Relaxed crystal structures

PrAs (P4/mmm), relaxed in r2SCAN+rVV10:
{"group": "P4/mmm", "cell": {"a": 3.869, "c": 3.296}, "sites": [["Pr", "1a", 0, 0, 0], ["As", "1d", 0.5, 0.5, 0.5]]}

TbAs (Fm-3m), relaxed in r2SCAN+rVV10:
{"group": "Fm-3m", "cell": {"a": 5.812}, "sites": [["Tb", "4a", 0, 0, 0], ["As", "4b", 0.5, 0.5, 0.5]]}

PrZrAs (I4/mmm), relaxed in r2SCAN+rVV10:
{"group": "I4/mmm", "cell": {"a": 4.157, "c": 16.613}, "sites": [["Pr", "4e", 0, 0, 0.3222], ["Zr", "4c", 0, 0.5, 0], ["As", "4e", 0, 0, 0.1221]]}

LaZrAs (I4/mmm), relaxed in r2SCAN+rVV10:
{"group": "I4/mmm", "cell": {"a": 4.184, "c": 16.925}, "sites": [["La", "4e", 0, 0, 0.3227], ["Zr", "4c", 0, 0.5, 0], ["As", "4e", 0, 0, 0.1188]]}

ThScAs (I4/mmm), relaxed in r2SCAN:
{"group": "I4/mmm", "cell": {"a": 4.193, "c": 16.413}, "sites": [["Th", "4e", 0, 0, 0.3226], ["Sc", "4c", 0, 0.5, 0], ["As", "4e", 0, 0, 0.1217]]}

NdZrAs (P4/nmm), relaxed in r2SCAN+rVV10:
{"group": "P4/nmm", "origin": 2, "cell": {"a": 4.166, "c": 8.204}, "sites": [["Nd", "2c", 0.25, 0.25, 0.6425], ["Zr", "2a", 0.75, 0.25, 0], ["As", "2c", 0.25, 0.25, 0.2446]]}

NdZrAs (P4/nmm), relaxed in r2SCAN:
{"group": "P4/nmm", "origin": 2, "cell": {"a": 4.179, "c": 8.236}, "sites": [["Nd", "2c", 0.25, 0.25, 0.6431], ["Zr", "2a", 0.75, 0.25, 0], ["As", "2c", 0.25, 0.25, 0.2441]]}

Pr2ZrTiAs2 (P-4m2), relaxed in r2SCAN:
{"group": "P-4m2", "cell": {"a": 4.114, "c": 8.249}, "sites": [["Zr", "1a", 0, 0, 0], ["Ti", "1b", 0.5, 0.5, 0], ["Pr", "2g", 0, 0.5, 0.6458], ["As", "2g", 0, 0.5, 0.2325]]}

Ba2PdZn3As4 (P-4m2), no spin, relaxed in r2SCAN+rVV10:
{"group": "P-4m2", "cell": {"a": 4.139, "c": 13.048}, "sites": [["Ba", "2g", 0, 0.5, 0.7566], ["Zn", "1a", 0, 0, 0], ["Pd", "1b", 0.5, 0.5, 0], ["Zn", "1c", 0.5, 0.5, 0.5], ["Zn", "1d", 0, 0, 0.5], ["As", "2g", 0, 0.5, 0.1113], ["As", "2g", 0, 0.5, 0.3847]]}

Ba2PdZn3As4 (P-4m2), relaxed in r2SCAN+rVV10:
{"group": "P-4m2", "cell": {"a": 4.139, "c": 13.05}, "sites": [["Ba", "2g", 0, 0.5, 0.7566], ["Zn", "1a", 0, 0, 0], ["Pd", "1b", 0.5, 0.5, 0], ["Zn", "1c", 0.5, 0.5, 0.5], ["Zn", "1d", 0, 0, 0.5], ["As", "2g", 0, 0.5, 0.1113], ["As", "2g", 0, 0.5, 0.3847]]}

Pr2ScNbAs2 (P-4m2), relaxed in r2SCAN:
{"group": "P-4m2", "cell": {"a": 4.134, "c": 8.179}, "sites": [["Sc", "1a", 0, 0, 0], ["Nb", "1b", 0.5, 0.5, 0], ["Pr", "2g", 0, 0.5, 0.6462], ["As", "2g", 0, 0.5, 0.2323]]}

PrHfAs (P4/nmm), relaxed in r2SCAN+rVV10:
{"group": "P4/nmm", "origin": 2, "cell": {"a": 4.151, "c": 8.219}, "sites": [["Pr", "2c", 0.25, 0.25, 0.6442], ["Hf", "2a", 0.75, 0.25, 0], ["As", "2c", 0.25, 0.25, 0.2398]]}
